Relaxed structures from a DFT study of ZnCl2 adsorbed on bare β-Ga2O3(010)

They can include metastable forms and reference structures, such as a clean host or a free molecule. Learned potentials proposed many of the starting structures, and made any amorphous part.

A slab (2 Cl, 48 Ga, 72 O and 1 Zn atoms), relaxed in r2SCAN+rVV10 with the first 40 atoms held:
123
Lattice="11.595 0 0 -2.9132 11.8541 0 0 0 29" pbc="T T F"
O 1.456 0.069 5.014
O 7.253 0.069 5.014
O 1.499 3.641 5.036
O 7.296 3.641 5.036
O 4.134 3.983 5
O 9.931 3.983 5
O -1.263 7.878 5.001
O 4.535 7.878 5.001
O 1.372 8.219 5.035
O 7.17 8.219 5.035
O 1.415 11.791 5.014
O 7.213 11.791 5.014
Ga 1.415 1.8 5.404
Ga 7.213 1.8 5.404
Ga -0.049 4.481 5.366
Ga 5.748 4.481 5.366
Ga 2.92 7.38 5.366
Ga 8.718 7.38 5.366
Ga 1.456 10.06 5.404
Ga 7.253 10.06 5.404
Ga 4.34 0.983 6.488
Ga 10.137 0.983 6.488
Ga 3.006 4.064 6.47
Ga 8.803 4.064 6.47
Ga -0.135 7.796 6.471
Ga 5.663 7.796 6.471
Ga -1.469 10.877 6.488
Ga 4.329 10.877 6.488
O 0.099 5.854 6.574
O 5.896 5.854 6.574
O 2.772 6.006 6.574
O 8.57 6.006 6.574
O 0.068 2.008 6.723
O 5.866 2.008 6.723
O 2.818 2.07 6.684
O 8.616 2.07 6.684
O 0.053 9.79 6.684
O 5.85 9.79 6.684
O 2.803 9.852 6.723
O 8.6 9.852 6.723
O 4.297 0.013 8.106
O 7.285 0.008 8.08
O 1.557 3.874 8.114
O 7.335 3.882 8.145
O 4.181 4.093 8.056
O 9.974 4.073 8.053
O -1.329 7.789 8.053
O 4.48 7.792 8.055
O 1.292 7.985 8.12
O 7.116 7.986 8.141
O -1.41 11.825 8.122
O 7.182 11.852 8.089
Ga 0.005 4.908 8.184
Ga 5.795 4.948 8.209
Ga 8.653 6.925 8.199
Ga 2.856 6.955 8.182
Ga 1.531 9.963 8.201
Ga 1.334 1.885 8.25
Ga 7.115 1.909 8.262
Ga 7.359 9.953 8.262
Ga 2.984 4.037 9.537
Ga 8.789 3.99 9.542
Ga -0.154 7.811 9.536
Ga 4.304 1.022 9.641
Ga 10.112 1.001 9.606
O 8.57 2.044 9.636
O 2.766 2.059 9.647
Ga 5.649 7.879 9.554
O 5.896 9.802 9.642
Ga 4.372 10.857 9.583
O 0.149 1.828 9.747
O 0.02 5.912 9.697
O 8.604 5.905 9.708
O 2.825 5.965 9.698
O 5.838 5.982 9.717
O 0.115 9.794 9.69
O 2.77 9.945 9.666
Ga -1.438 10.867 9.688
O 5.938 1.831 9.765
O 8.543 10.009 9.765
O 4.247 3.995 11.021
O -1.396 7.891 11.044
O 1.496 3.878 11.06
O 10.015 3.885 11.069
O 1.348 8.002 11.141
O 4.397 8.013 11.128
Ga 1.57 9.956 11.134
O 4.211 -0.001 11.208
O 9.997 0.051 11.232
O 7.237 3.82 11.152
O 7.198 8.055 11.18
O 4.387 11.737 11.234
Ga 1.311 1.892 11.347
Ga -0.044 4.899 11.282
Ga 5.77 4.976 11.304
Ga 2.89 6.916 11.303
Ga 8.665 6.885 11.303
O -1.329 11.791 11.303
Ga 6.966 1.842 11.424
Ga 7.516 10.01 11.414
Ga 2.919 4.149 12.347
Ga 10.117 1.443 12.426
Ga 8.664 4.102 12.387
Ga -0.113 7.626 12.374
Ga 5.782 7.744 12.428
Ga 4.321 10.345 12.405
O 2.793 2.336 12.643
Ga 4.202 1.185 12.656
O 2.62 9.959 12.745
O 0.131 1.967 12.784
O 8.55 2.257 12.76
O 8.656 5.835 12.771
O -0.019 5.911 12.77
O 2.863 5.874 12.771
O 5.792 6.012 12.781
Ga -1.364 10.655 12.773
O 5.833 1.797 12.863
O 5.849 9.561 12.868
O 8.605 10.006 12.888
O -0.018 9.361 12.996
Zn 1.441 9.736 14.286
Cl 0.071 11.853 14.358
Cl 2.11 9.036 16.146

A slab (2 Cl, 48 Ga, 72 O and 1 Zn atoms), relaxed in r2SCAN+rVV10 with the first 40 atoms held:
123
Lattice="11.595 0 0 -2.9132 11.8541 0 0 0 29" pbc="T T F"
O 1.456 0.069 5.014
O 7.253 0.069 5.014
O 1.499 3.641 5.036
O 7.296 3.641 5.036
O 4.134 3.983 5
O 9.931 3.983 5
O -1.263 7.878 5.001
O 4.535 7.878 5.001
O 1.372 8.219 5.035
O 7.17 8.219 5.035
O 1.415 11.791 5.014
O 7.213 11.791 5.014
Ga 1.415 1.8 5.404
Ga 7.213 1.8 5.404
Ga -0.049 4.481 5.366
Ga 5.748 4.481 5.366
Ga 2.92 7.38 5.366
Ga 8.718 7.38 5.366
Ga 1.456 10.06 5.404
Ga 7.253 10.06 5.404
Ga 4.34 0.983 6.488
Ga 10.137 0.983 6.488
Ga 3.006 4.064 6.47
Ga 8.803 4.064 6.47
Ga -0.135 7.796 6.471
Ga 5.663 7.796 6.471
Ga -1.469 10.877 6.488
Ga 4.329 10.877 6.488
O 0.099 5.854 6.574
O 5.896 5.854 6.574
O 2.772 6.006 6.574
O 8.57 6.006 6.574
O 0.068 2.008 6.723
O 5.866 2.008 6.723
O 2.818 2.07 6.684
O 8.616 2.07 6.684
O 0.053 9.79 6.684
O 5.85 9.79 6.684
O 2.803 9.852 6.723
O 8.6 9.852 6.723
O 9.973 4.073 8.036
O 4.471 7.779 8.029
O 1.501 0.001 8.114
O 4.297 0.035 8.131
O 10.102 0.027 8.113
O 7.334 3.871 8.12
O 4.164 4.072 8.097
O -1.316 7.766 8.053
O 1.324 7.973 8.114
O 7.129 7.997 8.108
O 4.362 11.845 8.111
Ga 1.337 1.897 8.242
O 1.566 3.861 8.162
Ga 0.011 4.882 8.15
Ga 5.784 4.912 8.174
Ga 2.863 6.918 8.19
Ga 8.655 6.932 8.197
Ga 1.563 9.979 8.249
Ga 7.083 1.882 8.254
Ga 7.379 9.986 8.272
Ga 8.765 4.009 9.497
Ga -0.111 7.835 9.506
Ga 5.69 7.91 9.471
O 8.522 2.059 9.649
Ga 3.011 3.998 9.642
O 0.112 5.91 9.644
O 5.86 5.991 9.637
O 0.108 9.766 9.632
O 5.927 9.819 9.6
Ga 4.285 0.979 9.727
Ga 10.053 0.994 9.664
O 0.057 1.926 9.678
O 2.755 2.087 9.741
O 2.876 5.904 9.719
O 8.635 5.916 9.706
O 2.807 9.925 9.712
Ga 4.389 10.85 9.653
Ga -1.393 10.871 9.666
O 5.891 1.888 9.759
O 8.596 9.991 9.753
O 10.013 3.915 10.985
O 4.548 7.966 11.012
O 7.261 3.895 11.109
O -1.215 7.703 11.107
O 1.486 8 11.067
O 7.335 8.018 11.144
O 1.557 0.047 11.232
O 7.368 0.013 11.242
O 4.314 4.018 11.153
Ga -0.09 4.897 11.152
Ga 5.842 5.087 11.226
Ga 3.036 6.985 11.216
O 1.303 11.765 11.204
O 10.06 0.021 11.264
Ga 1.013 1.882 11.286
Ga 7.041 1.917 11.305
O 1.484 3.846 11.292
Ga 8.759 6.861 11.329
Ga 1.684 9.934 11.286
Ga 7.632 9.977 11.447
Ga 8.718 4.093 12.347
Ga 5.865 7.764 12.344
Ga 0.137 7.685 12.367
O 8.504 2.299 12.644
Ga 9.979 1.171 12.73
Ga 4.27 3.079 12.731
O 0.334 5.836 12.729
O 0.233 9.502 12.697
O 6.014 9.551 12.688
Ga -1.171 10.736 12.71
Ga 4.638 10.723 12.704
O 5.64 1.935 12.752
O -0.021 1.97 12.8
O 8.9 5.799 12.795
O 5.954 6.032 12.753
O 8.831 9.975 12.831
Ga 2.029 4.835 12.933
O 3.038 6.297 12.856
O 2.881 10.307 12.885
Zn 4.844 0.164 13.044
O 2.887 3.456 13.744
Cl 2.82 0.265 14.211
Cl 8.752 0.03 14.372

A slab (48 Ga and 72 O atoms), relaxed in r2SCAN+rVV10 with the first 40 atoms held:
120
Lattice="11.595 0 0 -2.9132 11.8541 0 0 0 25" pbc="T T F"
O 1.456 0.069 5.014
O 7.253 0.069 5.014
O 1.499 3.641 5.036
O 7.296 3.641 5.036
O 4.134 3.983 5
O 9.931 3.983 5
O -1.263 7.878 5.001
O 4.535 7.878 5.001
O 1.372 8.219 5.035
O 7.17 8.219 5.035
O 1.415 11.791 5.014
O 7.213 11.791 5.014
Ga 1.415 1.8 5.404
Ga 7.213 1.8 5.404
Ga -0.049 4.481 5.366
Ga 5.748 4.481 5.366
Ga 2.92 7.38 5.366
Ga 8.718 7.38 5.366
Ga 1.456 10.06 5.404
Ga 7.253 10.06 5.404
Ga 4.34 0.983 6.488
Ga 10.137 0.983 6.488
Ga 3.006 4.064 6.47
Ga 8.803 4.064 6.47
Ga -0.135 7.796 6.471
Ga 5.663 7.796 6.471
Ga -1.469 10.877 6.488
Ga 4.329 10.877 6.488
O 0.099 5.854 6.574
O 5.896 5.854 6.574
O 2.772 6.006 6.574
O 8.57 6.006 6.574
O 0.068 2.008 6.723
O 5.866 2.008 6.723
O 2.818 2.07 6.684
O 8.616 2.07 6.684
O 0.053 9.79 6.684
O 5.85 9.79 6.684
O 2.803 9.852 6.723
O 8.6 9.852 6.723
O 1.492 0.022 8.081
O 4.287 0.035 8.127
O 10.102 0.005 8.082
O 7.327 3.872 8.133
O 4.149 4.08 8.113
O 9.96 4.073 8.061
O -1.309 7.766 8.067
O 4.498 7.785 8.051
O 1.324 7.972 8.108
O 7.134 7.981 8.124
O 4.38 11.851 8.095
Ga 1.348 1.923 8.209
O 1.57 3.877 8.156
Ga 0.001 4.889 8.158
Ga 5.775 4.914 8.189
Ga 2.876 6.933 8.192
Ga 8.674 6.915 8.209
Ga 7.362 9.962 8.246
Ga 7.076 1.892 8.261
Ga 1.551 9.975 8.257
Ga 8.747 3.997 9.54
Ga -0.097 7.838 9.538
Ga 5.721 7.867 9.511
Ga 10.077 1.02 9.581
O 8.53 2.043 9.647
O 0.075 9.775 9.61
Ga -1.427 10.844 9.579
Ga 4.361 10.841 9.61
O 0.095 1.917 9.658
Ga 3.013 4.051 9.677
O 0.05 5.908 9.662
O 8.645 5.911 9.732
O 2.885 5.971 9.744
O 5.861 5.952 9.682
O 5.944 9.838 9.654
O 2.769 9.951 9.721
O 8.561 9.982 9.728
Ga 4.298 0.915 9.767
O 5.898 1.854 9.756
O 2.745 2.061 9.778
O 1.378 8.027 11.037
O 4.556 8.006 11.027
O 10.034 3.825 11.052
O 7.312 3.86 11.128
O -1.271 7.772 11.147
O 7.265 8.021 11.13
O 10.071 0.106 11.216
Ga 1.262 1.864 11.15
O 1.541 3.906 11.163
O 4.32 3.95 11.156
Ga -0.086 4.87 11.164
Ga 2.983 7.109 11.24
O -1.377 11.789 11.193
O 4.442 11.796 11.249
Ga 5.828 5.025 11.281
Ga 8.719 6.879 11.345
Ga 7.451 10.017 11.346
O 1.302 11.85 11.304
Ga 6.979 1.848 11.35
Ga 1.623 10.052 11.38
Ga 10.222 1.494 12.408
Ga 8.698 4.075 12.408
Ga 0.119 7.643 12.388
Ga 5.841 7.774 12.391
Ga -1.359 10.422 12.432
Ga 4.361 10.408 12.442
O 0.279 2.001 12.705
Ga 4.337 2.812 12.672
O 0.38 5.806 12.712
O 2.828 9.668 12.738
O 5.89 2.058 12.82
O 8.648 2.259 12.816
Ga 2.165 4.751 12.82
O 8.928 5.796 12.79
O 6.005 6.041 12.762
O 3.079 6.268 12.812
O 0.119 9.479 12.812
O 5.94 9.609 12.767
O 8.607 9.937 12.786
O 2.881 3.253 13.564
